Relaxed structures: LaOI on InSe

In the stack, the two sheets are strained by up to about 3% to share a cell.

The stack (I24In30La24O24Se30), relaxed in r2SCAN+rVV10:
132
Lattice="11.8709 0 0 -5.9354 17.4641 0 0 0 29.1917" pbc="T T F"
Se 1.979 1.167 6.99
Se 5.935 1.173 6.992
Se 9.891 1.175 6.989
Se -0.002 4.665 6.99
Se 3.959 4.665 6.99
Se 7.913 4.667 6.994
Se -1.98 8.158 6.993
Se 1.978 8.158 6.99
Se 5.938 8.159 6.991
Se -3.957 11.649 6.992
Se -0.001 11.651 6.991
Se 3.958 11.655 6.991
Se -1.979 15.14 6.99
Se 1.979 15.148 6.993
Se 5.935 15.143 6.989
In 1.979 3.482 8.268
In 5.936 3.485 8.279
In 9.891 3.485 8.28
In 0 6.978 8.276
In 3.957 6.978 8.273
In 7.913 6.979 8.282
In -1.979 10.47 8.279
In 1.98 10.473 8.274
In 5.934 10.471 8.278
In -3.959 13.963 8.275
In 0.002 13.964 8.278
In 3.956 13.967 8.279
In -1.977 17.452 8.274
In 1.979 17.461 8.28
In 5.932 17.455 8.274
In 1.978 3.485 11.044
In 7.916 -0.002 11.072
In 5.94 3.483 11.067
In 9.89 3.485 11.073
In -0.002 6.979 11.06
In 3.959 6.983 11.055
In 7.913 6.977 11.074
In -1.977 10.467 11.068
In 1.98 10.481 11.056
In 5.932 10.47 11.067
In -3.96 13.956 11.06
In 0.005 13.964 11.065
In 3.953 13.97 11.065
In -1.971 17.448 11.054
In 5.928 17.451 11.062
Se 1.983 1.166 12.319
Se 0.013 4.666 12.342
Se 3.947 4.668 12.329
Se 1.98 8.169 12.328
Se 3.953 11.661 12.349
Se -1.984 15.134 12.343
Se 5.926 1.172 12.357
Se 9.898 1.175 12.366
Se 7.912 4.665 12.371
Se -1.974 8.154 12.363
Se 5.929 8.158 12.358
Se -3.957 11.642 12.354
Se 0.003 11.654 12.352
Se 5.94 15.139 12.35
Se 1.978 15.154 12.359
I 7.734 1.627 16.021
I -1.19 4.534 16.038
I 7.733 7.444 16.02
I 4.768 10.346 16.024
I -1.18 10.353 16.019
I -4.142 13.282 16.02
I 1.794 13.258 16.015
I -1.166 16.191 16.031
I 4.753 16.185 16.024
I 1.789 1.638 16.06
I 4.778 4.533 16.051
I 1.79 7.429 16.052
La 4.764 1.625 17.923
La 10.695 1.626 17.922
La 1.792 4.537 17.926
La 7.732 4.536 17.918
La -1.176 7.446 17.922
La 4.763 7.446 17.923
La 1.794 10.358 17.921
La 7.73 10.356 17.918
La -1.174 13.268 17.918
La 4.761 13.269 17.918
La -4.143 16.178 17.923
La 1.794 16.18 17.919
O 0.308 0.168 19.106
O 3.278 0.168 19.106
O 6.247 0.17 19.105
O 9.212 0.17 19.104
O 0.307 3.081 19.107
O 3.279 3.08 19.106
O 6.249 3.079 19.105
O 9.212 3.08 19.106
O 0.308 5.991 19.108
O 3.279 5.992 19.107
O 6.249 5.993 19.105
O 9.213 5.992 19.106
O -2.659 8.903 19.104
O 0.308 8.904 19.104
O 3.278 8.904 19.104
O 6.247 8.903 19.104
O -2.658 11.813 19.101
O 0.309 11.813 19.102
O 3.278 11.813 19.102
O 6.246 11.813 19.101
O -2.657 14.722 19.104
O 0.311 14.722 19.102
O 3.278 14.722 19.102
O 6.245 14.722 19.104
La 1.794 1.625 20.287
La 7.731 1.625 20.29
La -1.175 4.535 20.29
La 4.767 4.535 20.285
La 1.794 7.446 20.287
La 7.73 7.445 20.289
La -1.174 10.357 20.287
La 4.763 10.357 20.287
La -4.142 13.267 20.288
La 1.794 13.268 20.288
La -1.174 16.178 20.288
La 4.761 16.179 20.288
I 4.762 1.624 22.181
I 10.697 1.624 22.181
I 1.794 4.536 22.181
I 7.73 4.536 22.181
I -1.174 7.448 22.181
I 4.761 7.448 22.18
I 1.794 10.357 22.18
I 7.729 10.358 22.181
I -1.174 13.268 22.18
I 4.762 13.268 22.18
I -4.142 16.178 22.18
I 1.794 16.178 22.181
